Relaxed structures from a DFT study of these cases:
- a 2-atom Au cluster on bare θ-TaN(0001), ending in Ta
- a single Au adatom on bare θ-TaN(0001), ending in Ta
- a 3-atom Au cluster on bare θ-TaN(0001), ending in Ta
- a 4-atom Au cluster on bare θ-TaN(0001), ending in Ta
- a 5-atom Au cluster on bare θ-TaN(0001), ending in Ta
- a 6-atom Au cluster on bare θ-TaN(0001), ending in Ta

They can include metastable forms and reference structures, such as a clean host or a free molecule. Learned potentials proposed many of the starting structures, and made any amorphous part.

A slab (Au3N36Ta48), relaxed in PBEsol with the first 36 atoms held:
87
Lattice="10.1499 0 0 -5.0749 8.79 0 0 0 27.1" pbc="T T F"
Ta 0 0 2
Ta 5.075 0 2
Ta 2.537 1.465 2
Ta 7.612 1.465 2
Ta 0 2.93 2
Ta 5.075 2.93 2
Ta -2.538 4.395 2
Ta 2.537 4.395 2
Ta 0 5.86 2
Ta 5.075 5.86 2
Ta -2.538 7.325 2
Ta 2.537 7.325 2
N 3.383 0 3.44
N 8.458 0 3.44
N 0.846 1.465 3.44
N 5.921 1.465 3.44
N -1.692 2.93 3.44
N 3.383 2.93 3.44
N 0.846 4.395 3.44
N 5.921 4.395 3.44
N -1.692 5.86 3.44
N 3.383 5.86 3.44
N -4.229 7.325 3.44
N 0.846 7.325 3.44
Ta 0 0 4.88
Ta 5.075 0 4.88
Ta 2.537 1.465 4.88
Ta 7.612 1.465 4.88
Ta 0 2.93 4.88
Ta 5.075 2.93 4.88
Ta -2.538 4.395 4.88
Ta 2.537 4.395 4.88
Ta 0 5.86 4.88
Ta 5.075 5.86 4.88
Ta -2.538 7.325 4.88
Ta 2.537 7.325 4.88
N 3.381 0.003 6.317
N 0.846 1.466 6.322
N 5.922 1.466 6.316
N -1.688 2.93 6.317
N 3.382 2.93 6.322
N 0.846 4.394 6.322
N 5.922 4.395 6.316
N -1.692 5.861 6.316
N 3.381 5.857 6.317
N 0.845 7.326 6.316
N 5.92 7.324 6.316
N 3.383 8.789 6.316
Ta 5.074 0.004 7.753
Ta 2.535 1.469 7.765
Ta 7.616 1.464 7.753
Ta 0.004 2.93 7.765
Ta 5.078 2.93 7.756
Ta -2.534 4.396 7.753
Ta 2.535 4.391 7.765
Ta -0.002 5.863 7.756
Ta 5.074 5.856 7.753
Ta -2.54 7.328 7.753
Ta 2.534 7.322 7.753
Ta 5.073 8.787 7.756
N 3.383 0.001 9.162
N 0.837 1.451 9.189
N 5.937 1.463 9.159
N -1.691 2.931 9.161
N 3.4 2.93 9.189
N 0.837 4.41 9.189
N 5.937 4.397 9.16
N -1.702 5.874 9.159
N 3.383 5.86 9.162
N 0.839 7.341 9.16
N 5.914 7.31 9.159
N 3.373 8.777 9.159
Ta 5.078 0.007 10.617
Ta 2.565 1.417 10.64
Ta 7.615 1.46 10.617
Ta -0.055 2.93 10.64
Ta 5.137 2.931 10.613
Ta -2.534 4.401 10.617
Ta 2.564 4.443 10.64
Ta -0.031 5.914 10.613
Ta 5.077 5.856 10.617
Ta -2.544 7.325 10.617
Ta 2.532 7.325 10.617
Ta 5.044 8.737 10.612
Au 0.832 1.443 12.707
Au 3.405 2.93 12.707
Au 0.833 4.415 12.707

A slab (Au3N36Ta48), relaxed in PBEsol with the first 36 atoms held:
87
Lattice="10.1499 0 0 -5.0749 8.79 0 0 0 27.1" pbc="T T F"
Ta 0 0 2
Ta 5.075 0 2
Ta 2.537 1.465 2
Ta 7.612 1.465 2
Ta 0 2.93 2
Ta 5.075 2.93 2
Ta -2.538 4.395 2
Ta 2.537 4.395 2
Ta 0 5.86 2
Ta 5.075 5.86 2
Ta -2.538 7.325 2
Ta 2.537 7.325 2
N 3.383 0 3.44
N 8.458 0 3.44
N 0.846 1.465 3.44
N 5.921 1.465 3.44
N -1.692 2.93 3.44
N 3.383 2.93 3.44
N 0.846 4.395 3.44
N 5.921 4.395 3.44
N -1.692 5.86 3.44
N 3.383 5.86 3.44
N -4.229 7.325 3.44
N 0.846 7.325 3.44
Ta 0 0 4.88
Ta 5.075 0 4.88
Ta 2.537 1.465 4.88
Ta 7.612 1.465 4.88
Ta 0 2.93 4.88
Ta 5.075 2.93 4.88
Ta -2.538 4.395 4.88
Ta 2.537 4.395 4.88
Ta 0 5.86 4.88
Ta 5.075 5.86 4.88
Ta -2.538 7.325 4.88
Ta 2.537 7.325 4.88
N 3.384 0 6.321
N 8.459 0.001 6.317
N 0.848 1.465 6.317
N 5.92 1.464 6.321
N -1.692 2.93 6.317
N 3.384 2.929 6.317
N 0.845 4.396 6.316
N 5.92 4.393 6.317
N -1.693 5.86 6.317
N 3.383 5.861 6.316
N -4.229 7.325 6.317
N 0.845 7.327 6.318
Ta 0.004 0.001 7.755
Ta 5.074 0.001 7.762
Ta 2.54 1.464 7.76
Ta 7.614 1.465 7.758
Ta 0.001 2.931 7.753
Ta 5.074 2.927 7.761
Ta 2.535 4.398 7.752
Ta 7.61 4.392 7.756
Ta -0.003 5.861 7.755
Ta 5.073 5.86 7.753
Ta -2.538 7.323 7.758
Ta 2.538 7.328 7.756
N 0.849 1.472 9.162
N 5.931 1.463 9.187
N -1.683 2.933 9.16
N 3.377 2.941 9.165
N 0.842 4.403 9.16
N 5.913 4.396 9.163
N -1.695 5.846 9.166
N 3.378 5.867 9.159
N 0.848 7.321 9.164
N 5.914 7.32 9.16
N -1.695 8.781 9.187
N 3.397 8.786 9.166
Ta -0.002 0.006 10.618
Ta 2.507 1.496 10.628
Ta 7.654 1.469 10.619
Ta 0.002 2.936 10.613
Ta 5.063 2.971 10.628
Ta 2.533 4.403 10.607
Ta 7.608 4.4 10.618
Ta -0.002 5.85 10.618
Ta 5.069 5.861 10.613
Ta -2.561 7.292 10.619
Ta 2.547 7.322 10.619
Ta 0.022 8.752 10.628
Au 5.931 1.475 12.71
Au -1.705 8.786 12.71
Au 4.703 0.643 14.89

A slab (Au3N36Ta48, net moment 3.9 μB), relaxed in r2SCAN+rVV10 with the first 36 atoms held:
87
Lattice="10.1499 0 0 -5.0749 8.79 0 0 0 27.1" pbc="T T F"
Ta 0 0 2
Ta 5.075 0 2
Ta 2.537 1.465 2
Ta 7.612 1.465 2
Ta 0 2.93 2
Ta 5.075 2.93 2
Ta -2.538 4.395 2
Ta 2.537 4.395 2
Ta 0 5.86 2
Ta 5.075 5.86 2
Ta -2.538 7.325 2
Ta 2.537 7.325 2
N 3.383 0 3.44
N 8.458 0 3.44
N 0.846 1.465 3.44
N 5.921 1.465 3.44
N -1.692 2.93 3.44
N 3.383 2.93 3.44
N 0.846 4.395 3.44
N 5.921 4.395 3.44
N -1.692 5.86 3.44
N 3.383 5.86 3.44
N -4.229 7.325 3.44
N 0.846 7.325 3.44
Ta 0 0 4.88
Ta 5.075 0 4.88
Ta 2.537 1.465 4.88
Ta 7.612 1.465 4.88
Ta 0 2.93 4.88
Ta 5.075 2.93 4.88
Ta -2.538 4.395 4.88
Ta 2.537 4.395 4.88
Ta 0 5.86 4.88
Ta 5.075 5.86 4.88
Ta -2.538 7.325 4.88
Ta 2.537 7.325 4.88
N 0.844 1.466 6.321
N 5.921 1.462 6.323
N 3.382 2.932 6.321
N 8.457 2.929 6.323
N 0.844 4.396 6.323
N 5.921 4.397 6.321
N -1.691 5.86 6.327
N 3.383 5.862 6.323
N -4.228 7.325 6.323
N 0.846 7.324 6.327
N -1.69 8.789 6.323
N 3.382 8.789 6.327
Ta 0 0.001 7.767
Ta 2.537 1.467 7.759
Ta 7.611 1.46 7.771
Ta -0.004 2.929 7.767
Ta 5.073 2.931 7.759
Ta -2.538 4.396 7.767
Ta 2.536 4.397 7.763
Ta -0.002 5.86 7.775
Ta 5.077 5.863 7.767
Ta -2.532 7.324 7.771
Ta 2.538 7.326 7.775
Ta 0.002 8.786 7.774
N 3.384 0.012 9.18
N 0.851 1.473 9.176
N 5.91 1.471 9.18
N 3.379 2.937 9.172
N 8.448 2.922 9.178
N 0.847 4.382 9.182
N 5.911 4.395 9.176
N -1.697 5.85 9.204
N 3.394 5.853 9.182
N -4.218 7.33 9.178
N 0.851 7.315 9.204
N 3.394 8.789 9.204
Ta 0.057 0.011 10.647
Ta 2.538 1.471 10.628
Ta 5.068 2.932 10.628
Ta 2.542 4.387 10.641
Ta 7.574 4.35 10.647
Ta 5.046 0.049 10.671
Ta 7.588 1.513 10.658
Ta -0.003 2.923 10.655
Ta 0.023 5.817 10.658
Ta 5.082 5.859 10.654
Ta 2.563 7.284 10.658
Ta -2.568 7.37 10.658
Au 8.453 0.013 12.722
Au -1.7 5.87 12.722
Au 0.837 7.341 12.782

A slab (Au3N36Ta48), relaxed in RPBE with the first 36 atoms held:
87
Lattice="10.1499 0 0 -5.0749 8.79 0 0 0 27.1" pbc="T T F"
Ta 0 0 2
Ta 5.075 0 2
Ta 2.537 1.465 2
Ta 7.612 1.465 2
Ta 0 2.93 2
Ta 5.075 2.93 2
Ta -2.538 4.395 2
Ta 2.537 4.395 2
Ta 0 5.86 2
Ta 5.075 5.86 2
Ta -2.538 7.325 2
Ta 2.537 7.325 2
N 3.383 0 3.44
N 8.458 0 3.44
N 0.846 1.465 3.44
N 5.921 1.465 3.44
N -1.692 2.93 3.44
N 3.383 2.93 3.44
N 0.846 4.395 3.44
N 5.921 4.395 3.44
N -1.692 5.86 3.44
N 3.383 5.86 3.44
N -4.229 7.325 3.44
N 0.846 7.325 3.44
Ta 0 0 4.88
Ta 5.075 0 4.88
Ta 2.537 1.465 4.88
Ta 7.612 1.465 4.88
Ta 0 2.93 4.88
Ta 5.075 2.93 4.88
Ta -2.538 4.395 4.88
Ta 2.537 4.395 4.88
Ta 0 5.86 4.88
Ta 5.075 5.86 4.88
Ta -2.538 7.325 4.88
Ta 2.537 7.325 4.88
N 0.844 1.466 6.344
N 5.921 1.462 6.346
N 3.382 2.932 6.344
N 8.457 2.929 6.346
N 0.844 4.396 6.347
N 5.921 4.397 6.344
N -1.69 5.86 6.349
N 3.383 5.862 6.347
N -4.228 7.325 6.346
N -1.689 8.788 6.346
N 3.382 8.789 6.349
N 0.846 7.324 6.351
Ta -0.001 0 7.81
Ta 2.537 1.467 7.802
Ta 7.611 1.46 7.814
Ta -0.003 2.93 7.81
Ta 5.073 2.931 7.802
Ta -2.538 4.395 7.81
Ta 2.536 4.397 7.808
Ta -0.001 5.86 7.82
Ta 5.077 5.863 7.81
Ta -2.533 7.324 7.814
Ta 2.538 7.326 7.82
Ta 0.002 8.787 7.818
N 3.385 0.01 9.249
N 0.851 1.473 9.242
N 5.911 1.468 9.249
N 3.38 2.936 9.238
N 8.45 2.922 9.245
N 5.911 4.395 9.242
N -4.219 7.328 9.245
N 0.845 4.385 9.253
N -1.695 5.852 9.269
N 3.392 5.855 9.253
N 0.85 7.317 9.271
N 3.392 8.788 9.269
Ta 0.054 0.009 10.727
Ta 2.54 1.471 10.711
Ta 7.594 1.508 10.744
Ta 0.001 2.925 10.737
Ta 5.068 2.931 10.711
Ta 2.541 4.388 10.725
Ta 7.577 4.352 10.727
Ta 5.079 5.857 10.737
Ta -2.565 7.362 10.744
Ta 5.052 0.039 10.759
Ta 0.016 5.827 10.757
Ta 2.558 7.294 10.757
Au 8.499 0.041 12.889
Au -1.748 5.845 12.889
Au 0.84 7.335 12.957

A slab (Au3N36Ta48, net moment 6.7 μB), relaxed in r2SCAN+rVV10 with the first 36 atoms held:
87
Lattice="10.1499 0 0 -5.0749 8.79 0 0 0 27.1" pbc="T T F"
Ta 0 0 2
Ta 5.075 0 2
Ta 2.537 1.465 2
Ta 7.612 1.465 2
Ta 0 2.93 2
Ta 5.075 2.93 2
Ta -2.538 4.395 2
Ta 2.537 4.395 2
Ta 0 5.86 2
Ta 5.075 5.86 2
Ta -2.538 7.325 2
Ta 2.537 7.325 2
N 3.383 0 3.44
N 8.458 0 3.44
N 0.846 1.465 3.44
N 5.921 1.465 3.44
N -1.692 2.93 3.44
N 3.383 2.93 3.44
N 0.846 4.395 3.44
N 5.921 4.395 3.44
N -1.692 5.86 3.44
N 3.383 5.86 3.44
N -4.229 7.325 3.44
N 0.846 7.325 3.44
Ta 0 0 4.88
Ta 5.075 0 4.88
Ta 2.537 1.465 4.88
Ta 7.612 1.465 4.88
Ta 0 2.93 4.88
Ta 5.075 2.93 4.88
Ta -2.538 4.395 4.88
Ta 2.537 4.395 4.88
Ta 0 5.86 4.88
Ta 5.075 5.86 4.88
Ta -2.538 7.325 4.88
Ta 2.537 7.325 4.88
N 3.384 0 6.327
N 8.459 0.001 6.322
N 0.848 1.465 6.323
N 5.92 1.464 6.327
N -1.692 2.93 6.323
N 3.384 2.929 6.323
N 0.845 4.396 6.322
N 5.92 4.393 6.323
N -1.693 5.86 6.322
N 3.383 5.861 6.322
N -4.229 7.325 6.323
N 0.845 7.327 6.324
Ta 0.003 0.001 7.767
Ta 5.074 0.002 7.775
Ta 2.541 1.464 7.772
Ta 7.614 1.465 7.77
Ta 0.001 2.931 7.765
Ta 5.074 2.927 7.772
Ta 2.536 4.398 7.763
Ta 7.61 4.392 7.767
Ta -0.003 5.861 7.766
Ta 5.073 5.859 7.765
Ta -2.538 7.324 7.77
Ta 2.537 7.328 7.766
N 0.849 1.472 9.178
N 5.93 1.463 9.206
N -1.683 2.932 9.176
N 3.377 2.94 9.181
N 0.843 4.403 9.176
N 5.913 4.396 9.178
N -1.696 5.846 9.18
N 3.378 5.866 9.176
N 0.847 7.323 9.18
N 5.914 7.319 9.176
N -1.695 8.781 9.206
N 3.397 8.786 9.18
Ta 10.143 0.005 10.646
Ta 7.654 1.468 10.648
Ta 0.003 2.934 10.642
Ta -2.538 4.403 10.646
Ta 2.534 4.401 10.634
Ta -0.002 5.852 10.644
Ta 5.069 5.859 10.642
Ta -2.561 7.29 10.648
Ta 2.545 7.323 10.644
Ta 2.505 1.494 10.657
Ta 5.066 2.973 10.657
Ta 0.022 8.752 10.661
Au 5.937 1.487 12.75
Au -1.719 8.787 12.75
Au 4.743 0.576 14.928

A slab (Au3N36Ta48), relaxed in RPBE with the first 36 atoms held:
87
Lattice="10.1499 0 0 -5.0749 8.79 0 0 0 27.1" pbc="T T F"
Ta 0 0 2
Ta 5.075 0 2
Ta 2.537 1.465 2
Ta 7.612 1.465 2
Ta 0 2.93 2
Ta 5.075 2.93 2
Ta -2.538 4.395 2
Ta 2.537 4.395 2
Ta 0 5.86 2
Ta 5.075 5.86 2
Ta -2.538 7.325 2
Ta 2.537 7.325 2
N 3.383 0 3.44
N 8.458 0 3.44
N 0.846 1.465 3.44
N 5.921 1.465 3.44
N -1.692 2.93 3.44
N 3.383 2.93 3.44
N 0.846 4.395 3.44
N 5.921 4.395 3.44
N -1.692 5.86 3.44
N 3.383 5.86 3.44
N -4.229 7.325 3.44
N 0.846 7.325 3.44
Ta 0 0 4.88
Ta 5.075 0 4.88
Ta 2.537 1.465 4.88
Ta 7.612 1.465 4.88
Ta 0 2.93 4.88
Ta 5.075 2.93 4.88
Ta -2.538 4.395 4.88
Ta 2.537 4.395 4.88
Ta 0 5.86 4.88
Ta 5.075 5.86 4.88
Ta -2.538 7.325 4.88
Ta 2.537 7.325 4.88
N 3.384 0 6.349
N 8.459 0 6.345
N 0.848 1.465 6.345
N 5.92 1.464 6.349
N 3.384 2.929 6.346
N 8.457 2.929 6.346
N 0.845 4.396 6.345
N 5.92 4.393 6.345
N -1.692 5.86 6.345
N 3.382 5.861 6.345
N -4.229 7.325 6.346
N 0.845 7.327 6.347
Ta 0.003 0.001 7.81
Ta 5.074 0.001 7.821
Ta 2.54 1.464 7.816
Ta 7.613 1.465 7.814
Ta 0.001 2.931 7.808
Ta 5.074 2.927 7.816
Ta 2.536 4.397 7.806
Ta 7.61 4.392 7.81
Ta -0.002 5.862 7.81
Ta 5.073 5.859 7.808
Ta -2.538 7.324 7.814
Ta 2.537 7.328 7.81
N 0.849 1.471 9.246
N -1.684 2.932 9.243
N 3.378 2.939 9.249
N 0.843 4.402 9.241
N 5.913 4.396 9.246
N -1.695 5.847 9.249
N 3.378 5.866 9.242
N 5.915 7.319 9.243
N 3.396 8.786 9.249
N 5.929 1.463 9.273
N 0.847 7.322 9.251
N -1.694 8.782 9.273
Ta -0.003 0.005 10.729
Ta 2.509 1.493 10.743
Ta 7.653 1.468 10.733
Ta 0.002 2.935 10.724
Ta 5.065 2.968 10.743
Ta -2.54 4.4 10.729
Ta 2.533 4.402 10.717
Ta 0 5.85 10.729
Ta 5.069 5.86 10.724
Ta -2.561 7.292 10.733
Ta 2.546 7.32 10.729
Ta 0.019 8.757 10.753
Au 5.957 1.494 12.913
Au -1.735 8.774 12.913
Au 4.712 0.63 15.165

A slab (Au4N36Ta48), relaxed in PBEsol with the first 36 atoms held:
88
Lattice="10.1499 0 0 -5.0749 8.79 0 0 0 27.1" pbc="T T F"
Ta 0 0 2
Ta 5.075 0 2
Ta 2.537 1.465 2
Ta 7.612 1.465 2
Ta 0 2.93 2
Ta 5.075 2.93 2
Ta -2.538 4.395 2
Ta 2.537 4.395 2
Ta 0 5.86 2
Ta 5.075 5.86 2
Ta -2.538 7.325 2
Ta 2.537 7.325 2
N 3.383 0 3.44
N 8.458 0 3.44
N 0.846 1.465 3.44
N 5.921 1.465 3.44
N -1.692 2.93 3.44
N 3.383 2.93 3.44
N 0.846 4.395 3.44
N 5.921 4.395 3.44
N -1.692 5.86 3.44
N 3.383 5.86 3.44
N -4.229 7.325 3.44
N 0.846 7.325 3.44
Ta 0 0 4.88
Ta 5.075 0 4.88
Ta 2.537 1.465 4.88
Ta 7.612 1.465 4.88
Ta 0 2.93 4.88
Ta 5.075 2.93 4.88
Ta -2.538 4.395 4.88
Ta 2.537 4.395 4.88
Ta 0 5.86 4.88
Ta 5.075 5.86 4.88
Ta -2.538 7.325 4.88
Ta 2.537 7.325 4.88
N 3.384 0.001 6.315
N 0.843 1.467 6.319
N 5.922 1.464 6.317
N -1.691 2.93 6.322
N 3.384 2.931 6.316
N 0.844 4.394 6.322
N 5.923 4.397 6.317
N -1.691 5.859 6.321
N 3.384 5.861 6.316
N -4.23 7.327 6.317
N 0.845 7.322 6.318
N 3.382 8.789 6.321
Ta 2.539 1.468 7.749
Ta 5.077 2.931 7.75
Ta 10.145 0.003 7.758
Ta 7.612 1.461 7.759
Ta -0.004 2.932 7.766
Ta -2.535 4.397 7.762
Ta 2.539 4.394 7.753
Ta -0.004 5.855 7.763
Ta 5.077 5.863 7.754
Ta -2.538 7.328 7.753
Ta 2.537 7.323 7.758
Ta 0 8.788 7.753
N 3.386 0.015 9.157
N 0.851 1.467 9.165
N 5.91 1.459 9.162
N 3.398 2.928 9.156
N 8.445 2.926 9.183
N 0.857 4.388 9.185
N 5.916 4.401 9.159
N -1.7 5.873 9.187
N 3.396 5.856 9.161
N -4.231 7.337 9.16
N 0.84 7.321 9.162
N 3.375 8.774 9.185
Ta 5.067 -0.001 10.618
Ta 2.545 1.466 10.606
Ta 7.562 1.464 10.622
Ta 5.075 2.934 10.609
Ta 2.593 4.394 10.608
Ta 7.555 4.391 10.634
Ta 0.025 5.902 10.639
Ta 5.078 5.861 10.624
Ta 2.52 7.274 10.629
Ta -2.561 7.383 10.611
Ta -5.03 8.785 10.631
Ta 0.029 2.891 10.655
Au 8.468 0.029 12.683
Au 0.869 4.413 12.711
Au -1.72 5.851 12.697
Au -1.679 2.917 12.771

A slab (Au4N36Ta48), relaxed in PBEsol with the first 36 atoms held:
88
Lattice="10.1499 0 0 -5.0749 8.79 0 0 0 27.1" pbc="T T F"
Ta 0 0 2
Ta 5.075 0 2
Ta 2.537 1.465 2
Ta 7.612 1.465 2
Ta 0 2.93 2
Ta 5.075 2.93 2
Ta -2.538 4.395 2
Ta 2.537 4.395 2
Ta 0 5.86 2
Ta 5.075 5.86 2
Ta -2.538 7.325 2
Ta 2.537 7.325 2
N 3.383 0 3.44
N 8.458 0 3.44
N 0.846 1.465 3.44
N 5.921 1.465 3.44
N -1.692 2.93 3.44
N 3.383 2.93 3.44
N 0.846 4.395 3.44
N 5.921 4.395 3.44
N -1.692 5.86 3.44
N 3.383 5.86 3.44
N -4.229 7.325 3.44
N 0.846 7.325 3.44
Ta 0 0 4.88
Ta 5.075 0 4.88
Ta 2.537 1.465 4.88
Ta 7.612 1.465 4.88
Ta 0 2.93 4.88
Ta 5.075 2.93 4.88
Ta -2.538 4.395 4.88
Ta 2.537 4.395 4.88
Ta 0 5.86 4.88
Ta 5.075 5.86 4.88
Ta -2.538 7.325 4.88
Ta 2.537 7.325 4.88
N 3.385 -0.001 6.322
N 8.458 0 6.316
N 0.847 1.466 6.315
N 5.919 1.462 6.321
N 3.383 2.93 6.316
N 8.456 2.929 6.316
N 0.844 4.398 6.316
N 5.921 4.393 6.316
N -1.692 5.86 6.321
N 3.383 5.862 6.315
N -4.226 7.325 6.316
N 0.844 7.327 6.322
Ta 0.005 0.001 7.75
Ta -0.001 2.932 7.75
Ta 2.536 4.4 7.75
Ta 5.077 5.86 7.75
Ta 2.538 1.468 7.756
Ta 7.611 1.461 7.757
Ta 5.072 2.927 7.757
Ta 7.61 4.391 7.757
Ta -0.004 5.863 7.763
Ta -2.533 7.323 7.763
Ta 2.539 7.327 7.756
Ta -0.001 8.788 7.769
N 3.372 0.007 9.188
N 8.48 0 9.163
N 0.845 1.477 9.155
N 5.921 1.466 9.182
N 3.372 2.948 9.163
N 8.461 2.917 9.157
N 0.845 4.396 9.158
N 5.907 4.391 9.157
N -1.703 5.841 9.189
N 3.394 5.865 9.155
N -4.229 7.325 9.158
N 0.857 7.319 9.188
Ta 0.015 0.006 10.611
Ta 2.497 1.513 10.618
Ta 7.664 1.472 10.626
Ta 0 2.928 10.611
Ta 5.055 2.978 10.626
Ta 7.58 4.339 10.625
Ta 2.535 4.411 10.611
Ta 0.027 5.81 10.635
Ta 5.073 5.859 10.612
Ta -2.595 7.324 10.635
Ta 2.599 7.314 10.618
Ta 5.082 0.013 10.652
Au 3.362 0.014 12.733
Au 5.942 1.502 12.713
Au -1.7 5.846 12.706
Au 0.869 7.315 12.733

A slab (Au4N36Ta48), relaxed in PBEsol with the first 36 atoms held:
88
Lattice="10.1499 0 0 -5.0749 8.79 0 0 0 27.1" pbc="T T F"
Ta 0 0 2
Ta 5.075 0 2
Ta 2.537 1.465 2
Ta 7.612 1.465 2
Ta 0 2.93 2
Ta 5.075 2.93 2
Ta -2.538 4.395 2
Ta 2.537 4.395 2
Ta 0 5.86 2
Ta 5.075 5.86 2
Ta -2.538 7.325 2
Ta 2.537 7.325 2
N 3.383 0 3.44
N 8.458 0 3.44
N 0.846 1.465 3.44
N 5.921 1.465 3.44
N -1.692 2.93 3.44
N 3.383 2.93 3.44
N 0.846 4.395 3.44
N 5.921 4.395 3.44
N -1.692 5.86 3.44
N 3.383 5.86 3.44
N -4.229 7.325 3.44
N 0.846 7.325 3.44
Ta 0 0 4.88
Ta 5.075 0 4.88
Ta 2.537 1.465 4.88
Ta 7.612 1.465 4.88
Ta 0 2.93 4.88
Ta 5.075 2.93 4.88
Ta -2.538 4.395 4.88
Ta 2.537 4.395 4.88
Ta 0 5.86 4.88
Ta 5.075 5.86 4.88
Ta -2.538 7.325 4.88
Ta 2.537 7.325 4.88
N 8.46 0 6.316
N 0.846 1.465 6.317
N 5.919 1.463 6.317
N -1.693 2.932 6.316
N 3.382 2.928 6.317
N 0.844 4.397 6.317
N 5.92 4.395 6.317
N -1.693 5.862 6.322
N 3.385 5.86 6.317
N -4.227 7.325 6.322
N 0.846 7.325 6.317
N -1.693 8.788 6.322
Ta 7.612 1.465 7.749
Ta 0.002 0.001 7.759
Ta 2.536 1.463 7.759
Ta -0.003 2.935 7.752
Ta 5.072 2.925 7.753
Ta -2.539 4.397 7.759
Ta 2.537 4.395 7.75
Ta -0.001 5.862 7.758
Ta 5.077 5.859 7.758
Ta -2.538 7.325 7.769
Ta 2.543 7.325 7.752
Ta -0.001 8.788 7.759
N 3.385 0.003 9.188
N 8.459 0.006 9.159
N 0.836 1.481 9.165
N 5.925 1.46 9.159
N 3.377 2.931 9.159
N 8.452 2.929 9.159
N 0.85 4.4 9.159
N 5.911 4.379 9.165
N -1.69 5.857 9.188
N 3.385 5.854 9.159
N 0.864 7.325 9.165
N 5.917 7.325 9.188
Ta 5.122 0.006 10.625
Ta 10.121 0.038 10.625
Ta 2.519 1.509 10.625
Ta 7.613 1.464 10.607
Ta -0.001 2.932 10.612
Ta 5.073 2.928 10.613
Ta 2.536 4.396 10.608
Ta 7.594 4.351 10.625
Ta 5.046 5.822 10.625
Ta 0.046 5.854 10.625
Ta -2.538 7.325 10.649
Ta 2.54 7.326 10.612
Au 3.424 0.069 12.73
Au -1.654 5.791 12.731
Au 5.841 7.326 12.731
Au -2.538 7.326 14.788

A slab (Au4N36Ta48), relaxed in PBEsol with the first 36 atoms held:
88
Lattice="10.1499 0 0 -5.0749 8.79 0 0 0 27.1" pbc="T T F"
Ta 0 0 2
Ta 5.075 0 2
Ta 2.537 1.465 2
Ta 7.612 1.465 2
Ta 0 2.93 2
Ta 5.075 2.93 2
Ta -2.538 4.395 2
Ta 2.537 4.395 2
Ta 0 5.86 2
Ta 5.075 5.86 2
Ta -2.538 7.325 2
Ta 2.537 7.325 2
N 3.383 0 3.44
N 8.458 0 3.44
N 0.846 1.465 3.44
N 5.921 1.465 3.44
N -1.692 2.93 3.44
N 3.383 2.93 3.44
N 0.846 4.395 3.44
N 5.921 4.395 3.44
N -1.692 5.86 3.44
N 3.383 5.86 3.44
N -4.229 7.325 3.44
N 0.846 7.325 3.44
Ta 0 0 4.88
Ta 5.075 0 4.88
Ta 2.537 1.465 4.88
Ta 7.612 1.465 4.88
Ta 0 2.93 4.88
Ta 5.075 2.93 4.88
Ta -2.538 4.395 4.88
Ta 2.537 4.395 4.88
Ta 0 5.86 4.88
Ta 5.075 5.86 4.88
Ta -2.538 7.325 4.88
Ta 2.537 7.325 4.88
N 3.386 0 6.317
N 8.457 0 6.321
N 0.846 1.465 6.317
N 5.921 1.464 6.321
N 3.383 2.931 6.317
N 8.457 2.928 6.317
N 0.845 4.395 6.317
N 5.92 4.396 6.317
N -1.692 5.859 6.317
N 3.382 5.862 6.317
N -4.229 7.326 6.317
N 0.846 7.326 6.321
Ta 0.003 0 7.756
Ta 5.078 0 7.762
Ta 2.54 1.466 7.754
Ta 7.611 1.462 7.762
Ta -0.001 2.927 7.754
Ta 5.073 2.933 7.756
Ta 2.535 4.397 7.754
Ta 7.61 4.393 7.754
Ta -0.002 5.857 7.756
Ta 5.074 5.863 7.754
Ta -2.535 7.324 7.754
Ta 2.536 7.328 7.762
N 3.382 0 9.162
N 8.474 0 9.189
N 0.86 1.47 9.162
N 5.913 1.479 9.189
N -1.691 2.931 9.162
N 3.372 2.941 9.161
N 0.842 4.38 9.161
N 5.917 4.41 9.162
N -1.703 5.85 9.161
N 3.384 5.859 9.162
N -4.214 7.321 9.161
N 0.838 7.312 9.189
Ta 0.048 0 10.616
Ta 5.02 0 10.626
Ta 2.534 1.47 10.619
Ta 7.64 1.513 10.626
Ta 0.006 2.932 10.619
Ta 5.051 2.972 10.616
Ta -2.539 4.401 10.619
Ta 2.536 4.389 10.619
Ta -0.024 5.819 10.615
Ta 5.081 5.859 10.619
Ta -2.542 7.321 10.619
Ta 2.565 7.278 10.626
Au 8.514 0.001 12.715
Au 5.894 1.514 12.715
Au 0.817 7.276 12.715
Au 6.766 -0.001 14.803
